Relaxed structures from a DFT study of the aqueous cleavage of the Si-N bond of Si(NH2)2F-NHSiH3 (a cluster model of silicon nitride) by HF with HCl; 3 further explicit waters, its parts already together

They can include metastable forms and fragments. Learned potentials proposed many of the starting structures.

The reactants' complex (1 Cl, 2 F, 16 H, 3 N, 3 O and 2 Si atoms, singlet), relaxed in B3LYP-D4 in a continuum of water:
27
pbc="F F F"
N -0.356 1.83 0.407
Si 1.294 1.169 0.749
N 1.717 0.368 -0.675
F 2.093 2.532 1.066
N 1.358 0.195 2.118
Si 1.153 -1.527 2.347
F -1.708 -2.401 -0.091
Cl 0.047 2.606 -2.626
O -0.108 -1.633 -1.668
O -2.316 -0.032 1.064
O -1.325 -0.055 -3.459
H -1.112 1.112 0.585
H -0.421 2.143 -0.595
H 1.567 0.885 -1.549
H 2.595 -0.153 -0.705
H 1.477 0.714 2.993
H 2.191 -2.009 3.288
H 1.305 -2.182 1.031
H -0.181 -1.845 2.913
H -0.987 -2.065 -0.792
H -0.586 -1.081 -2.352
H -0.589 2.645 0.989
H 0.521 -1.005 -1.235
H -2.274 -0.144 2.026
H -2.127 -0.925 0.697
H -2.278 0.026 -3.298
H -0.95 0.831 -3.228

The products' complex (1 Cl, 2 F, 16 H, 3 N, 3 O and 2 Si atoms, singlet), relaxed in B3LYP-D4 in a continuum of water:
27
pbc="F F F"
N 2.051 1.166 0.512
Si 1.44 0.026 -0.882
N 0.935 -1.237 -2.211
F 2.792 0.354 -1.73
N -0.06 1.078 2.533
Si -0.986 -0.391 2.578
F 1.538 -1.214 0.175
Cl -0.599 3.458 0.199
O -2.497 -0.028 -1.757
O 0.067 0.87 -1.146
O -1.511 -2.557 -1.335
H 1.394 1.121 1.331
H 2.979 0.895 0.852
H 0.315 1.407 3.425
H 0.082 -1.766 -1.933
H -1.434 -2.686 -0.377
H -1.382 -0.724 1.191
H -0.128 -1.465 3.137
H -2.223 -0.322 3.406
H 2.114 2.152 0.236
H 1.669 -1.932 -2.384
H -3.08 0.327 -1.069
H -0.473 1.875 2.033
H -0.125 1.74 -0.681
H -1.999 -1.703 -1.431
H -1.611 0.351 -1.557
H 0.733 -0.795 -3.114

An intermediate (1 Cl, 2 F, 16 H, 3 N, 3 O and 2 Si atoms, singlet), relaxed in B3LYP-D4 in a continuum of water:
27
pbc="F F F"
N -0.363 -2.32 0.45
Si -1.18 -0.606 0.104
N -2.036 1.081 -0.336
F -2.631 -1.167 0.76
N 0.456 0.032 -0.701
Si 0.7 -0.143 -2.479
F -1.645 -1.179 -1.43
Cl 2.868 -1.645 0.606
O 1.318 2.666 0.233
O -0.631 0.025 1.608
O 1.861 0.888 2.296
H -0.52 -2.993 -0.307
H 0.662 -2.272 0.603
H 1.265 -0.446 -0.244
H -2.898 1.187 0.208
H 2.378 0.17 1.871
H 2.015 0.472 -2.77
H 0.726 -1.577 -2.816
H -0.367 0.598 -3.178
H -0.761 -2.736 1.298
H -1.458 1.898 -0.114
H 0.639 3.276 0.557
H 1.6 2.154 1.029
H -1.236 -0.134 2.345
H 0.931 0.58 2.164
H 0.615 1.026 -0.436
H -2.307 1.162 -1.322

An intermediate (1 Cl, 2 F, 16 H, 3 N, 3 O and 2 Si atoms, singlet), relaxed in B3LYP-D4 in a continuum of water:
27
pbc="F F F"
N -1.533 1.726 -0.519
Si -0.865 -0.033 0.031
N 0.123 0.744 1.27
F -0.138 -0.094 -1.442
N -2.455 -0.636 0.242
Si -2.915 -2.231 0.752
F -0.187 -1.569 0.417
Cl 0.851 3.754 -1.593
O 2.23 1.831 0.225
O 2.446 -2.243 0.079
O 3.482 -0.012 -1.043
H -2.06 2.214 0.213
H -0.776 2.37 -0.823
H 0.452 0.107 1.997
H -0.295 1.553 1.734
H -3.238 -0.004 0.081
H -2.378 -2.581 2.092
H -4.399 -2.24 0.827
H -2.491 -3.288 -0.199
H 3.114 -0.867 -0.691
H -2.167 1.646 -1.322
H 1.375 1.347 0.676
H 1.843 2.506 -0.425
H 2.735 1.117 -0.318
H 2.493 -3.044 -0.464
H 1.488 -2.067 0.192
H 3.266 -0.007 -1.988

An intermediate (1 Cl, 2 F, 16 H, 3 N, 3 O and 2 Si atoms, singlet), relaxed in B3LYP-D4 in a continuum of water:
27
pbc="F F F"
N -1.08 1.07 -1.467
Si -1.073 -0.231 -0.02
N -0.748 0.951 1.268
F -1.239 -1.426 -1.214
N -1.086 -1.669 1.293
Si -0.673 -1.094 2.962
F -2.746 -0.072 0.127
Cl 1.84 2.071 -2.882
O 2.325 1.543 0.15
O 0.754 -0.504 -0.195
O 1.714 -1.035 -2.562
H -1.593 0.725 -2.284
H -1.545 1.934 -1.172
H -2.01 -2.119 1.294
H -0.441 -2.416 1.008
H 1.071 -0.839 -1.096
H -0.681 -2.371 3.739
H -1.74 -0.259 3.536
H 0.702 -0.576 3.039
H -0.146 1.35 -1.813
H 0.112 1.497 1.242
H 2.301 1.821 -0.8
H 3.251 1.314 0.328
H 1.382 0.251 0.044
H 1.08 -1.416 -3.19
H 1.79 -0.082 -2.819
H -1.519 1.581 1.484

An intermediate (1 Cl, 2 F, 16 H, 3 N, 3 O and 2 Si atoms, singlet), relaxed in B3LYP-D4 in a continuum of water:
27
pbc="F F F"
N -0.272 -2.231 -1.824
Si 0.365 -0.667 -1.762
N 1.432 -1.155 -0.208
F -0.511 -0.169 -3.118
N -0.396 0.69 -0.771
Si -1.239 2.047 -1.635
F 1.76 -0.131 -2.432
Cl -0.196 -2.318 2.391
O -2.264 -0.502 0.934
O 0.598 0.567 3.328
O 1.593 1.592 1.01
H -0.052 -2.979 -1.173
H -0.945 -2.508 -2.532
H 2.116 -1.879 -0.453
H 1.971 -0.362 0.16
H 0.318 1.105 -0.119
H -0.317 2.605 -2.639
H -1.523 3.043 -0.579
H -2.493 1.532 -2.21
H 0.884 -1.532 0.592
H -1.1 0.252 -0.112
H -2.616 0.133 1.576
H -1.684 -1.103 1.462
H 1.244 0.489 4.047
H 0.365 -0.364 3.095
H 1.694 2.554 1.075
H 1.268 1.292 1.898
